Relaxed crystal structures

NH4GaBr4 (Pnma), relaxed in r2SCAN:
{"group": "Pnma", "cell": {"a": 11.184, "b": 7.549, "c": 10.803}, "sites": [["Ga", "4c", 0.0753, 0.25, 0.6937], ["Br", "4c", 0.919, 0.25, 0.5511], ["Br", "4c", 0.2609, 0.25, 0.5933], ["Br", "8d", 0.0664, 0.999, 0.8215], ["N", "4c", 0.1649, 0.25, 0.2954], ["H", "4c", 0.1812, 0.25, 0.3894], ["H", "4c", 0.2454, 0.25, 0.251], ["H", "8d", 0.1159, 0.1402, 0.2712]]}

GaPH2Br2 (Imm2), relaxed in r2SCAN:
{"group": "Imm2", "cell": {"a": 4.02, "b": 12.144, "c": 5.632}, "sites": [["Ga", "2a", 0, 0, 0], ["Br", "4d", 0, 0.158, 0.7674], ["P", "2b", 0.5, 0, 0.2245], ["H", "4d", 0.5, 0.09, 0.3821]]}

GaPH2Br2 (C2221), relaxed in r2SCAN:
{"group": "C222_1", "cell": {"a": 14.926, "b": 6.278, "c": 6.269}, "sites": [["Ga", "4a", 0.0859, 0, 0], ["P", "4b", 0, 0.1941, 0.25], ["Br", "8c", 0.1663, 0.2335, 0.787], ["H", "8c", 0.0601, 0.3357, 0.3492]]}

GaPH2I2 (C2221), relaxed in r2SCAN:
{"group": "C222_1", "cell": {"a": 16.582, "b": 6.626, "c": 6.348}, "sites": [["Ga", "4a", 0.0788, 0, 0], ["P", "4b", 0, 0.1787, 0.25], ["I", "8c", 0.1596, 0.2439, 0.7773], ["H", "8c", 0.0536, 0.3134, 0.3491]]}

Ga(NH2)I2 (P212121), relaxed in r2SCAN:
{"group": "P2_12_12_1", "cell": {"a": 17.066, "b": 7.078, "c": 5.11}, "sites": [["Ga", "4a", 0.3155, 0.0522, 0.0133], ["N", "4a", 0.2321, 0.1224, 0.2593], ["I", "4a", 0.3564, 0.3511, 0.7778], ["I", "4a", 0.4228, 0.8719, 0.2426], ["H", "4a", 0.2523, 0.2361, 0.3631], ["H", "4a", 0.1867, 0.1732, 0.1486]]}

GaAsH2Br2 (C2221), relaxed in r2SCAN:
{"group": "C222_1", "cell": {"a": 14.727, "b": 6.42, "c": 6.525}, "sites": [["Ga", "4a", 0.0918, 0, 0], ["As", "4b", 0, 0.1927, 0.25], ["Br", "8c", 0.1722, 0.2317, 0.7975], ["H", "8c", 0.0638, 0.3422, 0.3515]]}

NaLiGa2S4 (I-4), relaxed in r2SCAN:
{"group": "I-4", "cell": {"a": 5.971, "c": 9.709}, "sites": [["Li", "2a", 0, 0, 0], ["Na", "2c", 0, 0.5, 0.25], ["Ga", "2b", 0, 0, 0.5], ["Ga", "2d", 0, 0.5, 0.75], ["S", "8g", 0.2951, 0.2374, 0.117]]}

NaGaS2 (I-42d), relaxed in PBEsol:
{"group": "I-42d", "cell": {"a": 6.33, "c": 8.992}, "sites": [["Na", "4a", 0, 0, 0], ["Ga", "4b", 0, 0, 0.5], ["S", "8d", 0.3119, 0.25, 0.125]]}
